Relaxed structures: Cmcm BaPd(010) on I4/mcm Mo5Si3(110)

5 cells of BaPd(010) on 3 of Mo5Si3(110), with [102] along [1-13]; the film is strained by +1.7% and −2.9% in the plane and +1.0% along its normal. The learned potential PET-MAD placed the film on the substrate, for up to three pairs of terminations. DFT then relaxed up to 6 Å on each side of the interface, with the rest of the substrate held and the rest of the film rigid, and the same atoms of each slab alone.

The strained slab of Cmcm BaPd(010) alone (20 Ba and 20 Pd atoms), relaxed in r2SCAN+rVV10:
40
Lattice="7.338 6.8119 0 -7.338 6.8119 0 0 0 22.4" pbc="T T F"
Ba -2.427 3.278 6.565
Ba 1.973 4.637 6.567
Ba 6.375 5.996 6.572
Ba -3.895 7.367 6.576
Ba 0.512 8.732 6.564
Pd 3.438 7.366 7.542
Pd 1.977 11.449 7.547
Pd 0.505 1.914 7.55
Pd -0.963 5.997 7.55
Pd -2.416 10.101 7.552
Pd 2.711 2.603 9.063
Pd -3.167 5.333 9.074
Pd 1.239 6.689 9.072
Pd 5.636 8.051 9.068
Pd -0.219 10.777 9.081
Ba -0.227 3.963 9.903
Ba 4.175 5.327 9.904
Ba -6.098 6.689 9.905
Ba -1.689 8.054 9.906
Ba 2.71 9.41 9.905
Ba 2.707 2.598 12.495
Ba -3.163 5.322 12.495
Ba 1.24 6.685 12.495
Ba 5.642 8.047 12.495
Ba -0.228 10.772 12.495
Pd -0.225 3.965 13.337
Pd 4.178 5.328 13.337
Pd -6.095 6.69 13.337
Pd -1.692 8.053 13.337
Pd 2.711 9.415 13.337
Pd -2.421 3.278 14.858
Pd 1.982 4.64 14.858
Pd 6.385 6.002 14.858
Pd -3.889 7.365 14.858
Pd 0.514 8.727 14.858
Ba 0.513 1.917 15.836
Ba -0.955 6.004 15.836
Ba 3.448 7.367 15.836
Ba -2.423 10.091 15.836
Ba 1.98 11.454 15.836

The interface (20 Ba, 60 Mo, 20 Pd and 36 Si atoms), relaxed in r2SCAN+rVV10:
136
Lattice="7.338 6.8119 0 -7.338 6.8119 0 0 0 38.4" pbc="T T F"
Si 0.003 3.407 7.159
Si -2.443 10.219 7.159
Si 2.449 10.219 7.159
Mo -2.442 4.646 7.365
Mo 2.45 4.646 7.365
Mo -4.891 8.995 7.365
Mo 0.001 8.995 7.365
Mo 4.893 8.995 7.365
Mo 0.004 11.458 7.365
Mo 0.003 1.058 8.223
Mo -4.889 5.76 8.223
Mo 0.003 5.76 8.223
Mo 4.895 5.76 8.223
Mo -2.443 7.87 8.223
Mo 2.449 7.87 8.223
Mo -1.21 3.406 9.571
Mo 1.21 3.409 9.571
Si -2.446 5.714 9.576
Si 2.446 5.714 9.576
Si -4.895 7.914 9.575
Si -0.003 7.914 9.575
Si 4.889 7.914 9.575
Mo -3.656 10.218 9.571
Mo -1.236 10.221 9.571
Mo 1.236 10.218 9.571
Mo 3.656 10.221 9.571
Si 0 12.526 9.576
Mo 0.001 1.009 10.909
Mo -4.89 5.806 10.908
Mo 0.002 5.806 10.908
Mo 4.894 5.806 10.908
Mo -2.445 7.821 10.909
Mo 2.447 7.821 10.909
Si -0.001 3.407 11.862
Si -2.447 10.219 11.862
Si 2.445 10.219 11.862
Mo -2.444 4.763 11.953
Mo 2.448 4.763 11.953
Mo -4.891 8.863 11.951
Mo 0.001 8.863 11.951
Mo 4.893 8.863 11.951
Mo 0.002 11.575 11.953
Si -6.115 6.812 12.958
Si -3.669 6.812 12.958
Si -1.223 6.812 12.958
Si 1.223 6.812 12.958
Si 3.669 6.812 12.958
Si 6.115 6.812 12.958
Mo 0 2.048 13.96
Mo -4.892 4.764 13.96
Mo 0 4.764 13.96
Mo 4.892 4.764 13.96
Mo -2.446 8.86 13.96
Mo 2.446 8.86 13.96
Si -2.446 3.406 14.085
Si 2.446 3.406 14.085
Si 0 10.218 14.085
Mo -2.442 5.819 15.009
Mo 2.444 5.821 15.011
Mo -4.891 7.802 15.02
Mo -0.005 7.802 15.004
Mo 4.89 7.797 14.992
Mo 0.002 12.637 14.994
Mo -3.655 3.412 16.342
Mo -1.228 3.4 16.345
Mo 1.208 10.22 16.349
Si 0.029 1.132 16.361
Mo 1.246 3.412 16.367
Mo 3.65 3.389 16.363
Si -4.86 5.692 16.377
Si -0.002 5.693 16.369
Si 4.878 5.668 16.355
Si -2.462 7.92 16.371
Si 2.411 7.942 16.358
Mo -1.212 10.211 16.353
Mo 2.452 5.8 17.737
Mo -0.018 7.839 17.732
Mo 4.868 7.842 17.655
Mo 0.005 12.584 17.67
Mo -2.423 5.786 17.764
Mo -4.903 7.812 17.796
Si -2.417 3.402 18.63
Mo 0.001 2.114 18.721
Si 2.454 3.412 18.715
Mo -4.9 4.694 18.718
Mo 0.027 4.715 18.718
Mo 4.885 4.682 18.709
Mo -2.459 8.877 18.708
Mo 2.474 8.936 18.7
Si -0.011 10.217 18.665
Si 6.092 6.824 19.546
Si 1.244 6.898 19.708
Si -6.218 6.719 19.783
Si -3.636 6.725 19.799
Si -1.159 6.772 19.846
Si 3.723 6.802 19.758
Pd 2.608 7.763 21.604
Ba -2.743 3.682 21.718
Pd -5.037 5.934 21.663
Ba -4.848 9.015 21.798
Ba -0.091 9.638 21.796
Pd -2.337 6.886 21.878
Ba 0.925 5.334 22.407
Ba 5.963 6.652 22.555
Pd 4.169 4.091 23.456
Pd 3.893 8.508 23.921
Pd -3.757 6.149 24.115
Pd -0.871 2.505 24.193
Pd 1.177 7.738 24.185
Pd 1.783 3.396 24.724
Pd -0.851 11.465 24.845
Ba -2.216 8.667 25.173
Ba 2.093 10.405 25.268
Ba -1.011 5.003 25.511
Ba -6.392 7.347 25.464
Ba 3.515 6.11 25.567
Ba 2.131 3.415 28.029
Ba -3.739 6.14 28.029
Ba 0.663 7.502 28.029
Ba 5.066 8.864 28.029
Ba -0.804 11.589 28.029
Pd 0.667 0.695 28.872
Pd -0.801 4.783 28.872
Pd 3.602 6.145 28.872
Pd -2.268 8.87 28.872
Pd 2.135 10.232 28.872
Pd -2.997 4.095 30.393
Pd 1.406 5.457 30.393
Pd 5.809 6.82 30.393
Pd -4.465 8.182 30.393
Pd -0.062 9.544 30.393
Ba -0.064 2.734 31.371
Ba 4.339 4.097 31.371
Ba -1.531 6.821 31.371
Ba 2.872 8.184 31.371
Ba 1.404 12.271 31.371

The interface (20 Ba, 60 Mo, 20 Pd and 36 Si atoms), relaxed in r2SCAN+rVV10:
136
Lattice="7.338 6.8119 0 -7.338 6.8119 0 0 0 38.4" pbc="T T F"
Si -6.12 6.814 7.199
Si -3.673 6.816 7.192
Si -1.228 6.814 7.199
Si 1.219 6.816 7.192
Si 3.664 6.814 7.199
Si 6.111 6.816 7.192
Si 0.001 3.407 8.214
Mo -2.448 4.755 8.227
Mo 2.444 4.755 8.227
Mo -4.89 8.877 8.227
Mo 0.002 8.877 8.227
Mo 4.894 8.877 8.227
Si -2.445 10.219 8.214
Si 2.447 10.219 8.214
Mo -0.002 11.567 8.227
Mo -0.003 1.036 9.204
Mo -4.891 5.777 9.206
Mo 0.001 5.777 9.206
Mo 4.893 5.777 9.206
Mo -2.449 7.848 9.204
Mo 2.443 7.848 9.204
Mo -1.223 3.405 10.601
Mo 1.218 3.407 10.601
Mo 3.669 3.405 10.601
Si -2.444 5.706 10.587
Si 2.448 5.706 10.587
Si -4.896 7.92 10.587
Si -0.004 7.92 10.587
Si 4.888 7.92 10.587
Mo -1.228 10.219 10.601
Mo 1.223 10.217 10.601
Mo 3.664 10.219 10.601
Si 0.002 12.518 10.587
Mo 0 1.003 11.952
Mo -4.891 5.81 11.952
Mo 0.001 5.81 11.952
Mo 4.893 5.81 11.952
Mo -2.446 7.815 11.952
Mo 2.446 7.815 11.952
Si 0 3.406 12.86
Si -2.446 10.218 12.86
Si 2.446 10.218 12.86
Mo -2.446 4.764 12.985
Mo 2.446 4.764 12.985
Mo -4.892 8.86 12.985
Mo 0 8.86 12.985
Mo 4.892 8.86 12.985
Mo 0 11.576 12.985
Si -6.115 6.812 13.987
Si -3.669 6.812 13.987
Si -1.223 6.812 13.987
Si 1.223 6.812 13.987
Si 3.669 6.812 13.987
Si 6.115 6.812 13.987
Mo 0.001 2.043 14.983
Mo -4.893 4.766 14.979
Mo 0.004 4.763 14.997
Mo 4.887 4.765 14.978
Mo 2.45 8.847 14.99
Mo -2.45 8.862 14.989
Si -2.451 3.406 15.088
Si 2.448 3.409 15.109
Si 0.006 10.222 15.088
Mo -2.45 5.807 16.046
Mo -4.894 7.821 16.049
Mo 0.012 7.825 16.047
Mo 4.894 7.82 16.046
Mo 2.439 5.815 16.063
Mo 0.011 12.63 16.052
Si -4.845 5.696 17.349
Si 4.907 5.685 17.322
Si -2.442 7.916 17.346
Si -0.029 1.16 17.36
Mo -3.658 3.403 17.358
Mo -1.229 3.431 17.354
Mo 1.246 3.411 17.405
Mo 3.651 3.403 17.41
Si -0.028 5.727 17.359
Si 2.443 7.957 17.388
Mo -1.209 10.205 17.353
Mo 1.213 10.237 17.36
Mo 2.433 5.783 18.682
Mo -4.936 7.833 18.717
Mo 0.04 12.66 18.681
Mo -2.457 5.846 18.802
Mo 4.885 7.736 18.765
Mo 0.046 7.835 18.798
Mo -4.893 4.731 19.64
Mo -0.006 4.655 19.581
Mo 4.886 4.723 19.594
Mo -2.386 8.954 19.582
Mo -0.044 2.071 19.686
Si -2.447 3.385 19.651
Mo 2.43 8.955 19.688
Si 0.018 10.298 19.703
Si 2.429 3.4 19.898
Pd 4.529 8.689 21.5
Ba 2.303 6.181 21.938
Pd -3.273 10.432 21.92
Pd 0.897 3.101 22.009
Ba -4.357 7.582 22.024
Pd 2.15 10.52 22.006
Ba -0.521 12.887 21.992
Ba -1.891 4.72 22.363
Ba -0.378 8.824 22.454
Pd -1.128 1.875 23.731
Pd -4.421 5.399 24.106
Pd 2.791 3.281 24.305
Pd 0.33 11.281 24.525
Pd -2.021 6.377 24.81
Pd 0.793 7.1 24.795
Ba 4.424 5.83 25.103
Ba 3.021 9.526 25.07
Ba 0.133 4.276 25.434
Ba -6.072 7.35 25.442
Ba -1.745 9.017 25.711
Ba -1.53 1.774 28.007
Ba 2.873 3.136 28.007
Ba -2.997 5.861 28.007
Ba 1.405 7.223 28.007
Ba -0.062 11.31 28.007
Pd -0.059 4.504 28.849
Pd 4.344 5.866 28.849
Pd -5.929 7.229 28.849
Pd -1.527 8.591 28.849
Pd 2.876 9.953 28.849
Pd -2.255 3.816 30.37
Pd 2.148 5.178 30.37
Pd 6.55 6.541 30.37
Pd -3.723 7.903 30.37
Pd 0.68 9.266 30.37
Ba 0.678 2.455 31.348
Ba -5.192 5.18 31.348
Ba -0.789 6.543 31.348
Ba 3.613 7.905 31.348
Ba -2.257 10.63 31.348
